Relaxed surfaces of CsBr2K7 (R-3m)

Miller indices refer to the conventional cell with roughly a = 4.8 Å, c = 94.5 Å. A slab's termination, or an adsorbate's site, needn't be the most stable one. Unless it was free, the lattice is the bulk crystal's, which may come from another functional.

A (0001) slab (2 Br, 1 Cs and 7 K atoms), relaxed in r2SCAN with the first 6 atoms held:
10
Lattice="4.7963 0 0 -2.3981 4.1537 0 0 0 44.4084" pbc="T T F"
K 2.398 1.385 15.998
K 0 0 19.874
K 0 2.769 23.806
K 2.398 1.385 27.808
Br 0 0 29.696
Cs 0 2.769 32.013
K 0 0 8.367
K 0 2.769 12.157
Br 2.398 1.385 34.349
K 0 0 36.23

A (0001) slab (2 Br, 1 Cs and 7 K atoms), relaxed in r2SCAN with the first 6 atoms held:
10
Lattice="4.7963 0 0 -2.3981 4.1537 0 0 0 44.5347" pbc="T T F"
K 2.398 1.385 15.998
K 0 0 20
Br 0 2.769 21.888
Cs 2.398 1.385 24.206
Br 0 0 26.523
K 0 2.769 28.411
K 0 0 8.451
K 0 2.769 12.197
K 2.398 1.385 32.347
K 0 0 36.123

A (1 0 -1 10) slab (6 Br, 3 Cs and 21 K atoms), relaxed in r2SCAN:
30
Lattice="4.7963 0 0 0 34.8954 0 0 0 25.7521" pbc="T T F"
K 0 20.097 8.441
K 2.398 15.889 8.596
Br 2.398 22.334 8.679
Cs 0 24.998 8.841
K 0 11.779 8.893
K 2.398 7.608 9.153
K 0 3.48 9.412
Br 2.398 27.641 9.445
K 2.398 34.176 9.76
K 0 29.816 10.068
K 2.398 21.754 11.972
K 0 17.443 12.335
Br 0 24.022 12.363
K 2.398 13.328 12.619
K 0 9.207 12.876
Cs 2.398 26.655 12.876
K 2.398 5.086 13.133
K 0 0.971 13.418
Br 0 29.288 13.389
K 2.398 31.556 13.78
K 0 23.494 15.684
K 2.398 19.134 15.992
K 0 14.934 16.34
Br 2.398 25.669 16.308
K 2.398 10.806 16.599
K 0 6.635 16.86
Cs 0 28.311 16.911
Br 2.398 30.976 17.073
K 2.398 2.525 17.156
K 0 33.213 17.312

A (10-17) slab (12 Br, 6 Cs and 42 K atoms), relaxed in r2SCAN:
60
Lattice="4.7963 0 0 0 66.9304 0 0 0 28.3071" pbc="T T F"
K 0 46.065 8.402
K 2.398 50.177 8.588
K 2.398 20.888 8.725
K 0 54.293 8.73
K 0 16.851 8.754
K 0 25.055 9.019
K 2.398 58.49 9.042
Br 2.398 27.245 9.492
Br 0 60.684 9.496
Cs 0 29.871 9.945
Cs 2.398 63.314 9.944
Br 0 65.868 10.847
Br 2.398 32.426 10.856
K 2.398 1.028 11.709
K 0 34.509 11.729
K 2.398 38.841 11.837
K 0 43.013 11.821
K 0 5.353 11.864
K 2.398 9.572 11.927
K 0 13.718 12.132
K 2.398 47.226 12.252
K 0 51.344 12.492
K 2.398 17.928 12.584
K 0 22 12.65
K 2.398 55.449 12.631
K 2.398 26.303 12.707
K 0 59.768 12.719
Br 0 28.508 13.338
Br 2.398 61.971 13.345
Cs 2.398 31.059 14.154
Cs 0 64.525 14.154
Br 2.398 0.148 14.962
Br 0 33.61 14.969
K 0 2.351 15.588
K 2.398 35.815 15.6
K 2.398 6.67 15.676
K 0 40.119 15.657
K 2.398 44.191 15.723
K 0 10.775 15.815
K 2.398 14.892 16.055
K 0 48.401 16.175
K 2.398 52.546 16.38
K 0 56.766 16.443
K 0 19.105 16.486
K 2.398 23.277 16.47
K 0 27.609 16.578
K 2.398 61.09 16.598
Br 2.398 29.693 17.451
Br 0 63.181 17.46
Cs 0 32.248 18.362
Cs 2.398 65.735 18.363
Br 0 1.435 18.811
Br 2.398 34.873 18.815
K 2.398 3.629 19.265
K 0 37.064 19.288
K 0 7.826 19.577
K 2.398 41.23 19.583
K 0 45.267 19.553
K 2.398 11.942 19.719
K 0 16.053 19.905

A (10-14) slab (6 Br, 3 Cs and 21 K atoms), relaxed in r2SCAN:
30
Lattice="4.7963 0 0 0 32.5063 0 0 0 28.5903" pbc="T T F"
K 0 26.331 8.688
K 0 6.758 9.197
Br 2.398 28.459 9.216
K 2.398 10.761 9.684
Cs 0 31.024 9.997
K 0 14.807 10.305
K 2.398 18.852 10.91
Br 2.398 0.932 11.146
K 0 22.895 11.531
K 0 2.977 12.121
K 2.398 27.215 12.375
K 2.398 7.375 13.077
Br 0 29.314 13.257
K 0 11.487 13.67
K 2.398 15.545 14.295
Cs 2.398 31.799 14.295
K 0 19.604 14.92
Br 0 1.777 15.334
K 2.398 23.716 15.514
K 2.398 3.876 16.216
K 0 28.114 16.469
K 0 8.196 17.059
Br 2.398 30.159 17.444
K 2.398 12.238 17.681
K 0 16.284 18.286
Cs 0 0.067 18.593
K 2.398 20.33 18.907
Br 2.398 2.632 19.375
K 0 24.333 19.393
K 0 4.76 19.902
